Relaxed crystal structures

MnPd5Si (P4/mmm), relaxed in r2SCAN:
{"group": "P4/mmm", "cell": {"a": 3.931, "c": 6.806}, "sites": [["Mn", "1a", 0, 0, 0], ["Pd", "1c", 0.5, 0.5, 0], ["Pd", "4i", 0, 0.5, 0.2911], ["Si", "1d", 0.5, 0.5, 0.5]]}

Mn2Pd9Tl (P4/mmm), relaxed in r2SCAN:
{"group": "P4/mmm", "cell": {"a": 3.946, "c": 11.882}, "sites": [["Mn", "2g", 0, 0, 0.3374], ["Pd", "1c", 0.5, 0.5, 0], ["Pd", "2e", 0, 0.5, 0.5], ["Pd", "2h", 0.5, 0.5, 0.3392], ["Pd", "4i", 0, 0.5, 0.1774], ["Tl", "1a", 0, 0, 0]]}
